Relaxed structures from a DFT study of Me-amd adsorbed on Co/Si-terminated CoSi(100)

They can include metastable forms and reference structures, such as a clean host or a free molecule. Learned potentials proposed many of the starting structures, and made any amorphous part.

A slab (C4Co48H9N2Si48), relaxed in rev-vdW-DF2 with the first 48 atoms held:
111
Lattice="12.4992 0 0 -3.1248 9.3744 0 0 0 25" pbc="T T F"
Co 0 2.219 6
Co 6.25 2.219 6
Co 3.125 5.344 6
Co 9.374 5.344 6
Co 0 8.469 6
Co 6.25 8.469 6
Si 0.983 0 6.055
Si 7.232 0 6.055
Si 4.107 3.125 6.055
Si 10.357 3.125 6.055
Si 0.983 6.25 6.055
Si 7.232 6.25 6.055
Si 4.687 0.58 6.874
Si 10.937 0.58 6.874
Co 2.468 1.562 6.929
Co 8.718 1.562 6.929
Si 1.562 3.704 6.874
Si 7.812 3.704 6.874
Co -0.657 4.687 6.929
Co 5.593 4.687 6.929
Si -1.562 6.829 6.874
Si 4.687 6.829 6.874
Co 2.468 7.812 6.929
Co 8.718 7.812 6.929
Co 4.687 2.468 8.21
Co 10.937 2.468 8.21
Co 1.562 5.593 8.21
Co 7.812 5.593 8.21
Co -1.562 8.718 8.21
Co 4.687 8.718 8.21
Si 0.58 1.562 8.264
Si 6.829 1.562 8.264
Si 3.704 4.687 8.264
Si 9.954 4.687 8.264
Si 0.58 7.812 8.264
Si 6.829 7.812 8.264
Co 5.344 0 9.139
Co 11.594 0 9.139
Si 3.125 0.983 9.084
Si 9.374 0.983 9.084
Co 2.219 3.125 9.139
Co 8.469 3.125 9.139
Si 0 4.107 9.084
Si 6.25 4.107 9.084
Co -0.906 6.25 9.139
Co 5.344 6.25 9.139
Si 3.125 7.232 9.084
Si 9.374 7.232 9.084
Co 0.015 2.221 10.423
Co 6.267 2.216 10.421
Co 3.136 5.337 10.424
Co 9.386 5.34 10.427
Co 0.011 8.479 10.428
Co 6.261 8.465 10.427
Si 0.985 0.008 10.496
Si 4.111 3.124 10.482
Si 10.361 3.121 10.493
Si 0.979 6.241 10.493
Si 7.232 6.249 10.492
Si 4.109 9.371 10.496
Si 4.705 0.566 11.3
Si 10.943 0.571 11.304
Co 8.739 1.535 11.31
Co 2.479 1.566 11.344
Si 1.579 3.687 11.325
Si 7.819 3.694 11.303
Co -0.637 4.647 11.329
Co 5.611 4.657 11.305
Si -1.557 6.831 11.289
Si 4.692 6.815 11.302
Co 2.48 7.777 11.306
Co 8.732 7.79 11.309
Co 4.747 2.481 12.59
Co 10.996 2.489 12.608
Co 1.578 5.586 12.601
Co 7.853 5.616 12.61
Co 4.728 8.728 12.614
Co -1.518 8.757 12.616
Si 6.87 1.544 12.848
Si 0.606 1.561 12.845
Si 3.713 4.647 12.805
Si 9.979 4.675 12.81
Si 6.851 7.789 12.848
Si 0.619 7.791 12.859
Co 8.468 3.077 13.407
Co -0.916 6.219 13.355
Co 5.321 6.183 13.407
Co 2.228 9.314 13.399
Co 8.46 9.322 13.409
Si 3.245 0.918 13.461
Si 9.472 0.951 13.47
Co 2.252 3.023 13.544
Si 6.347 4.066 13.468
Si 3.201 7.165 13.466
Si 9.473 7.197 13.456
Si 0.094 4.047 13.599
N 2.211 3.359 15.438
N -0.035 3.921 15.42
H 10.376 3.941 15.439
H 4.239 2.847 15.544
C 1.128 3.741 16.097
C -1.295 4.073 16.149
C 3.461 3.258 16.195
H 3.805 4.247 16.545
H -1.401 5.069 16.61
H 11.101 3.297 16.923
H 3.353 2.593 17.069
C 1.179 3.998 17.58
H 2.044 4.63 17.824
H 0.277 4.498 17.941
H 1.299 3.056 18.138

A slab (C4Co48H9N2Si48), relaxed in rev-vdW-DF2 with the first 48 atoms held:
111
Lattice="12.4992 0 0 -3.1248 9.3744 0 0 0 25" pbc="T T F"
Co 0 2.219 6
Co 6.25 2.219 6
Co 3.125 5.344 6
Co 9.374 5.344 6
Co 0 8.469 6
Co 6.25 8.469 6
Si 0.983 0 6.055
Si 7.232 0 6.055
Si 4.107 3.125 6.055
Si 10.357 3.125 6.055
Si 0.983 6.25 6.055
Si 7.232 6.25 6.055
Si 4.687 0.58 6.874
Si 10.937 0.58 6.874
Co 2.468 1.562 6.929
Co 8.718 1.562 6.929
Si 1.562 3.704 6.874
Si 7.812 3.704 6.874
Co -0.657 4.687 6.929
Co 5.593 4.687 6.929
Si -1.562 6.829 6.874
Si 4.687 6.829 6.874
Co 2.468 7.812 6.929
Co 8.718 7.812 6.929
Co 4.687 2.468 8.21
Co 10.937 2.468 8.21
Co 1.562 5.593 8.21
Co 7.812 5.593 8.21
Co -1.562 8.718 8.21
Co 4.687 8.718 8.21
Si 0.58 1.562 8.264
Si 6.829 1.562 8.264
Si 3.704 4.687 8.264
Si 9.954 4.687 8.264
Si 0.58 7.812 8.264
Si 6.829 7.812 8.264
Co 5.344 0 9.139
Co 11.594 0 9.139
Si 3.125 0.983 9.084
Si 9.374 0.983 9.084
Co 2.219 3.125 9.139
Co 8.469 3.125 9.139
Si 0 4.107 9.084
Si 6.25 4.107 9.084
Co -0.906 6.25 9.139
Co 5.344 6.25 9.139
Si 3.125 7.232 9.084
Si 9.374 7.232 9.084
Co 0.013 2.214 10.423
Co 6.26 2.216 10.427
Co 3.14 5.341 10.426
Co 9.387 5.355 10.428
Co 0.013 8.466 10.423
Co 6.264 8.467 10.423
Si 4.107 3.121 10.496
Si 10.358 3.121 10.478
Si 0.984 6.248 10.495
Si 7.236 6.26 10.496
Si -2.145 9.362 10.499
Si 4.108 9.37 10.495
Si 4.694 0.566 11.305
Si 10.955 0.564 11.325
Co 2.483 1.523 11.311
Co 8.726 1.542 11.299
Si 1.574 3.687 11.3
Si 7.816 3.7 11.3
Co -0.637 4.651 11.301
Co 5.609 4.663 11.313
Si -1.556 6.815 11.302
Si 4.697 6.821 11.305
Co 2.491 7.784 11.314
Co 8.732 7.803 11.356
Co 4.729 2.482 12.615
Co 10.971 2.498 12.587
Co 1.622 5.605 12.606
Co 7.855 5.61 12.604
Co -1.523 8.702 12.616
Co 4.754 8.745 12.62
Si 0.59 1.52 12.807
Si 6.86 1.553 12.848
Si 9.977 4.701 12.816
Si 6.876 7.787 12.841
Si 3.737 4.658 12.851
Si 0.613 7.796 12.853
Si 9.452 0.971 13.436
Co 2.202 3.054 13.405
Co 8.466 3.085 13.409
Co -0.871 6.18 13.373
Co 5.341 6.2 13.411
Co 2.22 9.32 13.407
Si 3.212 0.926 13.472
Si 0.1 4.054 13.457
Si 6.348 4.073 13.472
Si 3.232 7.197 13.474
Co 8.474 9.298 13.53
Si 9.47 7.165 13.638
H 9.296 4.949 15.447
N 8.68 9.287 15.45
H 11.333 1.95 15.517
N 9.204 7.036 15.452
C 8.979 8.19 16.129
C 11.646 1.156 16.203
C 9.338 5.772 16.174
H 0.097 1.473 16.668
H 10.297 5.694 16.715
H 8.506 5.628 16.881
H 10.882 1.062 16.994
C 9.083 8.217 17.63
H 9.543 7.309 18.03
H -2.817 9.078 17.956
H 8.085 8.326 18.085

A slab (C4Co48H9N2Si48), relaxed in rev-vdW-DF2 with the first 48 atoms held:
111
Lattice="12.4992 0 0 -3.1248 9.3744 0 0 0 25" pbc="T T F"
Co 0 2.219 6
Co 6.25 2.219 6
Co 3.125 5.344 6
Co 9.374 5.344 6
Co 0 8.469 6
Co 6.25 8.469 6
Si 0.983 0 6.055
Si 7.232 0 6.055
Si 4.107 3.125 6.055
Si 10.357 3.125 6.055
Si 0.983 6.25 6.055
Si 7.232 6.25 6.055
Si 4.687 0.58 6.874
Si 10.937 0.58 6.874
Co 2.468 1.562 6.929
Co 8.718 1.562 6.929
Si 1.562 3.704 6.874
Si 7.812 3.704 6.874
Co -0.657 4.687 6.929
Co 5.593 4.687 6.929
Si -1.562 6.829 6.874
Si 4.687 6.829 6.874
Co 2.468 7.812 6.929
Co 8.718 7.812 6.929
Co 4.687 2.468 8.21
Co 10.937 2.468 8.21
Co 1.562 5.593 8.21
Co 7.812 5.593 8.21
Co -1.562 8.718 8.21
Co 4.687 8.718 8.21
Si 0.58 1.562 8.264
Si 6.829 1.562 8.264
Si 3.704 4.687 8.264
Si 9.954 4.687 8.264
Si 0.58 7.812 8.264
Si 6.829 7.812 8.264
Co 5.344 0 9.139
Co 11.594 0 9.139
Si 3.125 0.983 9.084
Si 9.374 0.983 9.084
Co 2.219 3.125 9.139
Co 8.469 3.125 9.139
Si 0 4.107 9.084
Si 6.25 4.107 9.084
Co -0.906 6.25 9.139
Co 5.344 6.25 9.139
Si 3.125 7.232 9.084
Si 9.374 7.232 9.084
Co 0.015 2.216 10.426
Co 6.262 2.23 10.428
Co 3.139 5.343 10.423
Co 9.387 5.341 10.424
Co 0.01 8.466 10.427
Co 6.263 8.463 10.423
Si 4.112 3.135 10.497
Si 10.359 3.124 10.495
Si 0.984 6.245 10.495
Si 7.23 6.237 10.5
Si -2.142 9.371 10.496
Si 4.109 9.371 10.477
Si 4.69 0.576 11.3
Si 10.948 0.562 11.3
Co 2.484 1.538 11.313
Co 8.738 1.526 11.3
Si 1.572 3.696 11.305
Si 7.819 3.691 11.302
Co -0.634 4.659 11.314
Si -1.555 6.816 11.304
Si 4.706 6.813 11.325
Co 2.476 7.792 11.298
Co 8.733 7.772 11.312
Co 5.609 4.678 11.357
Co 4.73 2.485 12.606
Co 10.996 2.48 12.605
Co 1.629 5.621 12.621
Co 7.853 5.579 12.62
Co -1.52 8.732 12.615
Co 4.722 8.747 12.586
Si 6.852 1.577 12.813
Si 3.75 4.662 12.835
Si 0.611 7.804 12.848
Si 6.84 7.766 12.806
Si 0.612 1.534 12.85
Si 9.989 4.671 12.852
Co 2.215 3.076 13.411
Co 8.505 3.056 13.37
Co -0.904 6.196 13.407
Si 3.201 7.223 13.435
Co 2.216 9.336 13.408
Co 8.451 9.304 13.405
Si 3.223 0.95 13.473
Si 9.475 0.929 13.455
Si 0.107 4.072 13.474
Co 5.344 6.171 13.533
Si 9.463 7.176 13.472
Si 6.352 4.043 13.645
H 6.554 1.87 15.47
N 6.041 3.895 15.451
N 5.49 6.139 15.457
H 5.356 8.225 15.508
C 5.721 5.024 16.132
C 6.233 2.643 16.179
C 5.28 7.381 16.203
H 5.295 2.298 16.644
H 4.273 7.417 16.658
H 7.011 2.732 16.955
H 6.038 7.523 16.99
C 5.654 4.958 17.634
H 5.1 4.066 17.954
H 6.666 4.886 18.065
H 5.161 5.835 18.06
